Relaxed structures: GaTe on Mo0.75W0.25Te2

In the stack, the two sheets are strained by up to about 3% to share a cell.

The stack (Ga26Mo12Te58W4), relaxed in r2SCAN+rVV10:
100
Lattice="14.4161 0 0 -7.208 12.4847 0 0 0 26.433" pbc="T T F"
Te 0.003 2.082 7.015
Te 3.608 2.078 7.024
Te 7.207 2.082 7.028
Te 10.809 2.086 7.019
Te -1.799 5.207 7.02
Te 1.806 5.204 7.025
Te 5.407 5.201 7.027
Te 9.01 5.205 7.028
Te -3.602 8.322 7.029
Te 0 8.325 7.03
Te 3.6 8.322 7.027
Te 7.206 8.32 7.026
Te -5.404 11.438 7.016
Te -1.801 11.441 7.029
Te 1.796 11.445 7.021
Te 5.402 11.442 7.016
Mo 7.208 0 8.802
Mo 10.804 0.004 8.788
Mo -1.797 3.129 8.786
W 1.808 3.119 8.792
Mo 5.406 3.125 8.803
W 9.01 3.125 8.799
Mo -3.596 6.24 8.801
Mo 0.003 6.242 8.8
Mo 3.61 6.241 8.803
Mo 7.203 6.239 8.804
W -1.802 9.362 8.807
Mo 1.8 9.372 8.802
W 5.401 9.364 8.795
Mo 9.007 9.362 8.797
Mo -7.206 12.479 8.782
Mo -3.609 12.476 8.797
Te 0.004 2.074 10.551
Te 3.603 2.069 10.571
Te 7.211 2.084 10.579
Te 10.821 2.09 10.56
Te -1.789 5.2 10.573
Te 1.808 5.195 10.573
Te 5.405 5.2 10.585
Te 9.015 5.205 10.579
Te -3.606 8.32 10.58
Te 0.003 8.324 10.583
Te 3.599 8.33 10.577
Te 7.198 8.325 10.574
Te -5.417 11.436 10.565
Te -1.807 11.441 10.581
Te 1.801 11.456 10.576
Te 5.398 11.452 10.554
Te 6.411 0.49 14.444
Te 7.515 4.33 14.445
Te 0.856 6.256 14.445
Te 4.749 7.208 14.445
Te 8.632 8.175 14.449
Te -1.907 9.137 14.438
Te 1.976 10.085 14.445
Te 10.286 1.441 14.461
Te -0.249 2.415 14.471
Te 3.636 3.379 14.45
Te -3.027 5.292 14.451
Te 5.863 11.047 14.466
Te -4.671 12.024 14.457
Ga 4.196 1.136 15.747
Ga 8.067 2.091 15.746
Ga 11.947 3.053 15.75
Ga 1.42 4.021 15.748
Ga 5.3 4.972 15.746
Ga 9.177 5.932 15.746
Ga -1.357 6.899 15.741
Ga 2.528 7.851 15.741
Ga 6.411 8.803 15.746
Ga -4.12 9.774 15.744
Ga -0.242 10.733 15.74
Ga 3.636 11.687 15.746
Ga 0.315 0.168 15.751
Ga 0.31 0.166 18.173
Ga 4.194 1.136 18.171
Ga 8.073 2.091 18.17
Ga 11.952 3.052 18.172
Ga 1.416 4.015 18.171
Ga 5.298 4.971 18.171
Ga 9.177 5.932 18.17
Ga -1.355 6.896 18.168
Ga 2.528 7.851 18.167
Ga 6.409 8.807 18.17
Ga -4.123 9.775 18.17
Ga -0.241 10.736 18.167
Ga 3.639 11.69 18.17
Te 6.41 0.49 19.465
Te 10.291 1.448 19.463
Te -0.245 2.41 19.462
Te 3.634 3.373 19.466
Te 7.517 4.331 19.465
Te -3.018 5.294 19.463
Te 0.863 6.254 19.465
Te 4.744 7.211 19.466
Te 8.628 8.174 19.464
Te -1.906 9.136 19.464
Te 1.974 10.092 19.464
Te 5.856 11.05 19.464
Te -4.677 12.016 19.463
